Relaxed surfaces of AgGeCuZnTe4 (I-4)

Miller indices refer to the conventional cell with roughly a = 6.2 Å, c = 12.1 Å. A slab's termination, or an adsorbate's site, needn't be the most stable one. Unless it was free, the lattice is the bulk crystal's, which may come from another functional.

A (101) slab (3 Ag, 3 Cu, 3 Ge, 12 Te and 3 Zn atoms), relaxed in r2SCAN with the first 10 atoms held:
24
Lattice="6.2048 0 0 -3.1024 6.7415 0 0 0 30.2504" pbc="T T F"
Te 1.454 6.012 12.033
Ag 3.102 3.886 12.709
Te 1.524 1.728 13.447
Cu 0 6.543 14.086
Te -1.454 4.56 14.835
Ge 0 2.458 15.463
Te 4.681 0.39 16.028
Zn 3.102 5.115 16.84
Te 1.454 3.157 17.542
Ag 3.102 1.031 18.217
Te 1.042 4.408 7.677
Ag 3.093 5.945 8.126
Cu 2.764 3.128 8.975
Te 1.747 0.741 9.309
Ge 0.029 5.311 9.941
Te 4.694 3.255 10.545
Zn 0.029 1.192 11.338
Te -1.593 5.602 18.92
Cu 0.078 3.776 19.652
Te 4.84 1.717 20.242
Ge 3.106 6.301 20.98
Zn 2.698 2.071 21.649
Te 1.493 4.37 21.685
Te 1.495 0.213 22.936

A (100) slab (4 Ag, 4 Cu, 4 Ge, 16 Te and 4 Zn atoms), relaxed in r2SCAN:
32
Lattice="6.2048 0 0 0 11.9705 0 0 0 27.0048" pbc="T T F"
Te 1.018 9.711 7.004
Te 5.076 7.921 7.386
Ge 0.502 5.961 8.523
Zn 2.93 8.969 8.835
Ag 0.514 11.377 9.028
Cu 3.251 3.095 9.821
Te 4.944 4.752 10.265
Te 1.513 1.519 10.435
Te 4.492 10.504 10.421
Te 1.495 7.526 10.453
Cu 6.15 9.079 11.8
Zn 6.157 3.137 11.943
Ge 3.087 0.077 12.017
Ag 3.172 6.011 12.025
Te 1.527 10.42 13.373
Te 4.524 1.723 13.482
Te 4.783 7.708 13.523
Te 1.576 4.435 13.631
Ag 6.135 0.026 14.98
Ge 0.015 6.062 14.988
Zn 3.15 9.123 15.062
Cu 3.157 3.094 15.205
Te 1.607 1.541 16.552
Te 4.815 4.519 16.584
Te 1.59 7.504 16.57
Te 4.363 10.737 16.74
Cu 6.056 9.08 17.183
Ag 2.589 5.392 17.977
Zn 0.173 2.984 18.17
Ge 2.6 11.946 18.482
Te 4.231 1.936 19.618
Te 2.085 3.726 20

A (101) slab (6 Ag, 6 Cu, 6 Ge, 24 Te and 6 Zn atoms), relaxed in r2SCAN with the first 22 atoms held:
48
Lattice="7.4211 0 0 -2.2333 11.2731 0 0 0 30.9261" pbc="T T F"
Te 0.027 1.803 12.033
Te 2.621 7.439 12.033
Ag 4.827 1.194 12.709
Ag 0 6.83 12.709
Te 3.526 3.53 13.447
Te -1.301 9.166 13.447
Cu 1.117 2.901 14.086
Cu 3.711 8.538 14.086
Te -0.078 5.051 14.835
Te 2.516 10.687 14.835
Ge 4.827 4.609 15.463
Ge 0 10.245 15.463
Te 0.991 1.222 16.028
Te 3.585 6.858 16.028
Zn 5.944 0.68 16.84
Zn 1.117 6.316 16.84
Te 4.854 2.996 17.542
Te 0.027 8.633 17.542
Ag 2.233 2.387 18.217
Ag 4.827 8.024 18.217
Te 0.932 4.723 18.956
Te 3.526 10.36 18.956
Te 6.077 2.802 7.821
Te 1.486 7.977 7.842
Ag 6.815 0.337 8.152
Cu -0.566 7.463 9.115
Cu 4.054 2.039 9.156
Te 2.454 3.987 9.182
Te 5.148 9.359 9.348
Ge 0.019 3.445 9.949
Ge 2.566 8.974 9.885
Te 3.594 0.002 10.539
Te 6.131 5.62 10.626
Zn 3.598 5.11 11.25
Zn -1.125 10.776 11.285
Cu 5.989 3.994 19.648
Cu 1.175 9.632 19.609
Te 2.188 0.538 20.279
Te 4.674 6.178 20.302
Ge 7.056 0.295 20.924
Ge 2.17 5.683 21.019
Te 0.85 7.924 21.528
Zn 3.376 2.317 21.711
Te 5.957 2.516 21.75
Zn 5.643 7.941 21.847
Ag 2.684 9.203 22.849
Te 2.187 4.154 23.056
Te 5.108 10.094 23.155

A (110) slab (3 Ag, 3 Cu, 3 Ge, 12 Te and 3 Zn atoms), relaxed in r2SCAN with the first 8 atoms held:
24
Lattice="7.4211 0 0 -2.2333 7.0771 0 0 0 25.5067" pbc="T T F"
Te 3.895 2.647 11.587
Zn 3.711 0 11.676
Cu -1.117 3.539 11.676
Te -0.991 6.105 11.764
Te -0.027 2.63 13.819
Ge 0 0 13.869
Ag 2.594 3.539 13.869
Te 2.672 6.311 13.919
Te -0.942 6.142 6.751
Te 3.736 2.614 7.405
Cu 3.194 0.146 7.944
Zn 6.018 3.943 7.878
Ag -1.954 6.889 9.176
Ge 2.545 3.565 9.491
Te 2.672 6.199 9.485
Te 0.087 2.641 9.602
Te -0.906 6.194 15.962
Cu 3.753 0.05 16.069
Zn -1.098 3.535 16.071
Te 3.811 2.608 16.189
Ag 6.981 0.282 17.677
Ge 2.413 3.751 18.073
Te -0.001 2.888 18.391
Te 2.361 6.281 18.36

A (112) slab (3 Ag, 3 Cu, 3 Ge, 12 Te and 3 Zn atoms), relaxed in r2SCAN with the first 8 atoms held:
24
Lattice="7.4211 0 0 0 8.7749 0 0 0 22.4494" pbc="T T F"
Te 0.991 6.493 10.739
Te 4.854 0.05 10.802
Te 0.932 2.282 10.819
Te 4.75 4.338 10.945
Ag 2.233 0 11.711
Cu 5.944 2.194 11.711
Ge 2.233 4.387 11.711
Zn 5.944 6.581 11.711
Te 3.616 2.081 7.182
Te 0.072 4.467 7.211
Te 3.535 6.676 7.208
Te 7.331 8.734 7.333
Zn 1.121 2.249 8.121
Ag 4.907 4.403 8.111
Cu 1.133 6.592 8.143
Ge 4.817 8.745 8.168
Te 5.821 1.946 14.285
Te 2.235 4.394 14.386
Te 5.793 6.703 14.358
Te 1.909 8.672 14.545
Zn 3.295 2.027 14.596
Cu 3.333 6.645 14.63
Ag 6.964 4.322 14.703
Ge 6.887 8.725 15.765
